Relaxed structures: Cr(110) on ZrO2(001) (baddeleyite structure)

The metal film is strained to fit the substrate, and the learned potential PET-MAD placed it. DFT then relaxed the substrate's upper half and the film's two nearest planes, with the rest of the film rigid.

The substrate's slab alone (48 O and 24 Zr atoms), relaxed in r2SCAN+rVV10:
72
Lattice="0 5.2324 0 -15.392 0 0 0 0 28.3065" pbc="T T F"
O -13.89 1.522 5.5
O -8.759 1.522 5.5
O -3.629 1.522 5.5
O -11.561 4.196 5.853
O -6.431 4.196 5.853
O -1.3 4.196 5.853
Zr -15.112 0.241 6.417
Zr -9.981 0.241 6.417
Zr -4.851 0.241 6.417
Zr -12.736 2.785 6.655
Zr -7.605 2.785 6.655
Zr -2.474 2.785 6.655
O -11.226 1.551 7.164
O -6.096 1.551 7.164
O -0.965 1.551 7.164
O -14.319 3.913 7.59
O -9.188 3.913 7.59
O -4.058 3.913 7.59
O -13.962 1.223 8.071
O -8.831 1.223 8.071
O -3.7 1.223 8.071
O -11.979 3.55 8.598
O -6.849 3.55 8.598
O -1.718 3.55 8.598
Zr -10.307 2.394 9.004
Zr -5.176 2.394 9.004
Zr -0.045 2.394 9.004
Zr -13.178 4.996 9.369
Zr -8.047 4.996 9.369
Zr -2.917 4.996 9.369
O -11.52 0.945 9.763
O -6.389 0.945 9.763
O -1.259 0.945 9.763
O -14.768 3.881 10.402
O -9.638 3.881 10.402
O -4.507 3.881 10.402
O -14.316 1.329 10.714
O -9.185 1.329 10.714
O -4.054 1.329 10.714
O -12.39 4.274 11.239
O -7.26 4.274 11.239
O -2.129 4.274 11.239
Zr -10.753 0.237 11.675
Zr -5.622 0.237 11.675
Zr -0.491 0.237 11.675
Zr -13.614 2.849 12.033
Zr -8.484 2.849 12.033
Zr -3.353 2.849 12.033
O -11.955 1.673 12.448
O -6.825 1.673 12.448
O -1.694 1.673 12.448
O -15.086 4.016 12.957
O -9.956 4.016 12.957
O -4.825 4.016 12.957
O -14.745 1.33 13.477
O -9.615 1.33 13.477
O -4.484 1.33 13.477
O -12.686 3.705 13.861
O -7.555 3.705 13.861
O -2.425 3.705 13.861
Zr -11.193 2.454 14.392
Zr -6.062 2.454 14.392
Zr -0.931 2.454 14.391
Zr -13.939 5.005 14.624
Zr -8.808 5.005 14.624
Zr -3.678 5.005 14.624
O -12.371 1.054 15.202
O -7.24 1.054 15.202
O -2.11 1.054 15.202
O -15.166 3.724 15.535
O -10.035 3.724 15.535
O -4.905 3.724 15.535

The strained film alone (48 Cr atoms), relaxed in r2SCAN+rVV10:
48
Lattice="0 5.2324 0 -15.392 0 0 0 0 28.3065" pbc="T T F"
Cr -9.609 0.148 17.828
Cr -1.913 0.148 17.828
Cr -12.174 1.02 17.828
Cr -4.478 1.02 17.828
Cr -14.739 1.892 17.828
Cr -7.043 1.892 17.828
Cr -9.609 2.764 17.828
Cr -1.913 2.764 17.828
Cr -12.174 3.636 17.828
Cr -4.478 3.636 17.828
Cr -14.739 4.508 17.828
Cr -7.043 4.508 17.828
Cr -13.457 0.148 19.876
Cr -5.761 0.148 19.876
Cr -8.326 1.02 19.876
Cr -0.63 1.02 19.876
Cr -10.892 1.892 19.876
Cr -3.196 1.892 19.876
Cr -13.457 2.764 19.876
Cr -5.761 2.764 19.876
Cr -8.326 3.636 19.876
Cr -0.63 3.636 19.876
Cr -10.892 4.508 19.876
Cr -3.196 4.508 19.876
Cr -9.609 0.148 21.937
Cr -1.913 0.148 21.937
Cr -12.174 1.02 21.936
Cr -4.478 1.02 21.936
Cr -14.74 1.892 21.937
Cr -7.044 1.892 21.937
Cr -9.609 2.764 21.936
Cr -1.913 2.764 21.936
Cr -12.174 3.636 21.937
Cr -4.478 3.636 21.937
Cr -14.74 4.508 21.936
Cr -7.044 4.508 21.936
Cr -13.457 0.148 24.019
Cr -5.761 0.148 24.019
Cr -8.326 1.02 24.019
Cr -0.63 1.02 24.019
Cr -10.892 1.892 24.019
Cr -3.196 1.892 24.019
Cr -13.457 2.764 24.019
Cr -5.761 2.764 24.019
Cr -8.326 3.636 24.019
Cr -0.63 3.636 24.019
Cr -10.892 4.508 24.019
Cr -3.196 4.508 24.019
